Relaxed crystal structures

Ag7Sb (Pmmn), relaxed in r2SCAN:
{"group": "Pmmn", "origin": 2, "cell": {"a": 5.88, "b": 4.807, "c": 10.403}, "sites": [["Sb", "2a", 0.25, 0.25, 0.0877], ["Ag", "2b", 0.25, 0.75, 0.9051], ["Ag", "4f", -0.0019, 0.25, 0.3406], ["Ag", "4f", 0.0017, 0.25, 0.8191], ["Ag", "2a", 0.25, 0.25, 0.5791], ["Ag", "2b", 0.25, 0.75, 0.4221]]}

Ag11As (C2/m), relaxed in PBEsol:
{"group": "C2/m", "cell": {"a": 4.971, "b": 8.637, "c": 18.894, "beta": 96.4}, "sites": [["As", "4i", 0.8211, 0, 0.0692], ["Ag", "8j", 0.8274, 0.3348, 0.0623], ["Ag", "4i", 0.2083, 0, 0.1889], ["Ag", "8j", 0.2061, 0.3327, 0.1895], ["Ag", "4i", 0.9244, 0, 0.3136], ["Ag", "8j", 0.9241, 0.3335, 0.3133], ["Ag", "4i", 0.6415, 0, 0.4378], ["Ag", "8j", 0.6409, 0.3334, 0.4378]]}

Ag11Bi (C2/m), relaxed in PBEsol:
{"group": "C2/m", "cell": {"a": 5.056, "b": 8.663, "c": 19.691, "beta": 97.31}, "sites": [["Bi", "4i", 0.7782, 0, 0.0609], ["Ag", "8j", 0.7904, 0.3325, 0.0856], ["Ag", "4i", 0.1805, 0, 0.2047], ["Ag", "8j", 0.1808, 0.3339, 0.2045], ["Ag", "4i", 0.9089, 0, 0.3227], ["Ag", "8j", 0.9089, 0.3331, 0.3225], ["Ag", "4i", 0.6361, 0, 0.4407], ["Ag", "8j", 0.6364, 0.3335, 0.4409]]}

Ag9Au2Sb (C2/m), relaxed in PBEsol:
{"group": "C2/m", "cell": {"a": 5.042, "b": 8.665, "c": 19.267, "beta": 97.45}, "sites": [["Sb", "4i", 0.7849, 0, 0.0682], ["Au", "8j", 0.7869, 0.3315, 0.0705], ["Ag", "4i", 0.1839, 0, 0.1967], ["Ag", "8j", 0.1803, 0.332, 0.1974], ["Ag", "4i", 0.9085, 0, 0.3176], ["Ag", "8j", 0.9087, 0.3337, 0.3182], ["Ag", "4i", 0.6368, 0, 0.4395], ["Ag", "8j", 0.6361, 0.3333, 0.4393]]}

Ag10HgSb (C2), relaxed in PBEsol:
{"group": "C2", "cell": {"a": 5.08, "b": 8.788, "c": 19.382, "beta": 97.94}, "sites": [["Sb", "4c", 0.7829, 0, 0.0761], ["Ag", "4c", 0.7804, 0.3337, 0.0717], ["Hg", "4c", 0.7815, 0.6687, 0.073], ["Ag", "4c", 0.1785, -0.0013, 0.201], ["Ag", "4c", 0.1745, 0.3343, 0.2015], ["Ag", "4c", 0.1794, 0.6684, 0.2015], ["Ag", "4c", 0.9058, 0.0005, 0.3209], ["Ag", "4c", 0.9059, 0.3341, 0.321], ["Ag", "4c", 0.9056, 0.6668, 0.3203], ["Ag", "4c", 0.6358, 0.0006, 0.4404], ["Ag", "4c", 0.6351, 0.3338, 0.4402], ["Ag", "4c", 0.6357, 0.6671, 0.4403]]}

Ag10CdSb (C2/m), relaxed in r2SCAN:
{"group": "C2/m", "cell": {"a": 5.135, "b": 8.738, "c": 19.786, "beta": 96.91}, "sites": [["Sb", "4i", 0.7814, 0, 0.0729], ["Ag", "8j", 0.7809, 0.3314, 0.0697], ["Cd", "4i", 0.1884, 0, 0.201], ["Ag", "8j", 0.178, 0.3313, 0.1995], ["Ag", "4i", 0.908, 0, 0.3209], ["Ag", "8j", 0.9109, 0.3321, 0.3206], ["Ag", "4i", 0.6363, 0, 0.4401], ["Ag", "8j", 0.637, 0.3336, 0.4403]]}

PdAg10Sb (C2/m), relaxed in PBEsol:
{"group": "C2/m", "cell": {"a": 5.031, "b": 8.608, "c": 19.192, "beta": 99.57}, "sites": [["Sb", "4i", 0.7645, 0, 0.0769], ["Ag", "8j", 0.7473, 0.3324, 0.0656], ["Pd", "4i", 0.1376, 0, 0.1922], ["Ag", "8j", 0.1313, 0.3306, 0.1959], ["Ag", "4i", 0.8824, 0, 0.3156], ["Ag", "8j", 0.8784, 0.3351, 0.3164], ["Ag", "4i", 0.6276, 0, 0.4388], ["Ag", "8j", 0.6262, 0.3331, 0.4387]]}

Ag11Sb (P-3m1), relaxed in r2SCAN:
{"group": "P-3m1", "cell": {"a": 5.871, "c": 7.224}, "sites": [["Sb", "1a", 0, 0, 0], ["Ag", "3e", 0.5, 0, 0], ["Ag", "2d", "1/3", "2/3", 0.335], ["Ag", "6i", 0.8313, 0.1687, 0.339]]}

Ag11Sb (Cmcm), relaxed in r2SCAN:
{"group": "Cmcm", "cell": {"a": 17.69, "b": 10.214, "c": 4.785}, "sites": [["Sb", "4c", 0, 0.1715, 0.25], ["Ag", "4c", 0, 0.6642, 0.25], ["Ag", "8g", 0.1703, 0.1673, 0.25], ["Ag", "8g", 0.3324, 0.1659, 0.25], ["Ag", "8g", 0.085, 0.421, 0.25], ["Ag", "8g", 0.2484, 0.4169, 0.25], ["Ag", "8g", 0.4098, 0.4155, 0.25]]}

Ag11Sb (R-3m), relaxed in r2SCAN:
{"group": "R-3m", "cell": {"a": 5.876, "c": 43.279}, "sites": [["Sb", "6c", 0, 0, 0.1948], ["Ag", "18h", 0.4974, 0.5026, 0.1966], ["Ag", "6c", 0, 0, 0.0816], ["Ag", "18h", 0.4988, 0.5012, 0.081], ["Ag", "6c", 0, 0, 0.3605], ["Ag", "18h", 0.4998, 0.5002, 0.3604]]}
